Relaxed surfaces of HfGe2 (Cmcm)

Miller indices refer to the conventional cell with roughly a = 3.8 Å, b = 15.0 Å, c = 3.8 Å. A slab's termination, or an adsorbate's site, needn't be the most stable one. Unless it was free, the lattice is the bulk crystal's, which may come from another functional.

A (021) slab with H added as an adsorbate (Ge24HHf12), relaxed in r2SCAN with the first 22 atoms held:
37
Lattice="7.5756 0 0 1.8939 8.4045 0 0 0 24.1764" pbc="T T F"
Ge 3.788 5.925 6.292
Ge 7.576 5.925 6.292
Ge 3.788 2.046 6.503
Ge 7.576 2.046 6.503
Hf 1.894 7.732 7.413
Hf 5.682 7.732 7.413
Hf 1.894 4.164 7.612
Hf 5.682 4.164 7.612
Ge 1.894 1.347 8.132
Ge 5.682 1.347 8.132
Ge 3.788 6.183 8.739
Ge 7.576 6.183 8.739
Ge 3.788 3.79 9.563
Ge 7.576 3.79 9.563
Ge 3.788 0.429 10.013
Ge 7.576 0.429 10.013
Hf 1.894 6.086 10.721
Hf 5.682 6.086 10.721
Hf 1.894 2.372 10.956
Hf 5.682 2.372 10.956
Ge 3.788 8.03 11.664
Ge 7.576 8.03 11.664
Ge 3.787 4.629 12.099
Ge 7.576 4.613 12.086
Ge 7.572 2.234 12.936
Ge 3.787 2.256 12.939
Ge 1.869 7.113 13.502
Ge 5.701 7.114 13.503
Hf 1.864 4.282 14.075
Hf 5.706 4.28 14.072
Hf 1.893 0.72 14.24
Hf 5.682 0.719 14.257
Ge 3.789 6.249 15.002
Ge 7.578 6.393 15.16
Ge 3.784 2.515 15.394
Ge 7.583 2.528 15.391
H 3.785 7.598 15.91

A (021) slab with H added as an adsorbate (Ge24HHf12), relaxed in r2SCAN with the first 22 atoms held:
37
Lattice="7.5756 0 0 1.8939 8.4045 0 0 0 24.1764" pbc="T T F"
Ge 3.788 5.925 6.292
Ge 7.576 5.925 6.292
Ge 3.788 2.046 6.503
Ge 7.576 2.046 6.503
Hf 1.894 7.732 7.413
Hf 5.682 7.732 7.413
Hf 1.894 4.164 7.612
Hf 5.682 4.164 7.612
Ge 1.894 1.347 8.132
Ge 5.682 1.347 8.132
Ge 3.788 6.183 8.739
Ge 7.576 6.183 8.739
Ge 3.788 3.79 9.563
Ge 7.576 3.79 9.563
Ge 3.788 0.429 10.013
Ge 7.576 0.429 10.013
Hf 1.894 6.086 10.721
Hf 5.682 6.086 10.721
Hf 1.894 2.372 10.956
Hf 5.682 2.372 10.956
Ge 3.788 8.03 11.664
Ge 7.576 8.03 11.664
Ge 7.575 4.648 12.078
Ge 3.785 4.657 12.121
Ge 7.574 2.247 12.937
Ge 3.786 2.294 12.983
Ge 5.678 7.101 13.517
Ge 1.894 7.106 13.562
Hf 1.823 4.312 14.057
Hf 5.744 4.307 14.053
Hf 1.916 0.717 14.228
Hf 5.66 0.725 14.237
Ge 3.807 6.413 15.18
Ge 7.56 6.431 15.168
Ge 7.578 2.507 15.388
H 3.784 1.104 15.453
Ge 3.786 2.856 15.496

A (021) slab with H added as an adsorbate (Ge24HHf12), relaxed in r2SCAN with the first 22 atoms held:
37
Lattice="7.5756 0 0 1.8939 8.4045 0 0 0 24.1764" pbc="T T F"
Ge 3.788 5.925 6.292
Ge 7.576 5.925 6.292
Ge 3.788 2.046 6.503
Ge 7.576 2.046 6.503
Hf 1.894 7.732 7.413
Hf 5.682 7.732 7.413
Hf 1.894 4.164 7.612
Hf 5.682 4.164 7.612
Ge 1.894 1.347 8.132
Ge 5.682 1.347 8.132
Ge 3.788 6.183 8.739
Ge 7.576 6.183 8.739
Ge 3.788 3.79 9.563
Ge 7.576 3.79 9.563
Ge 3.788 0.429 10.013
Ge 7.576 0.429 10.013
Hf 1.894 6.086 10.721
Hf 5.682 6.086 10.721
Hf 1.894 2.372 10.956
Hf 5.682 2.372 10.956
Ge 3.788 8.03 11.664
Ge 7.576 8.03 11.664
Ge 3.785 4.643 12.097
Ge 7.577 4.662 12.114
Ge 3.789 2.264 12.949
Ge 7.563 2.283 12.939
Ge 5.638 7.18 13.396
Ge 1.889 7.143 13.502
Hf 1.892 4.332 14.104
Hf 5.662 4.342 14.078
Hf 5.686 0.733 14.282
Hf 1.876 0.765 14.285
Ge 3.879 6.454 15.124
Ge 7.503 6.352 15.217
Ge 3.788 2.552 15.402
Ge 7.543 2.564 15.39
H 1.369 5.485 15.686
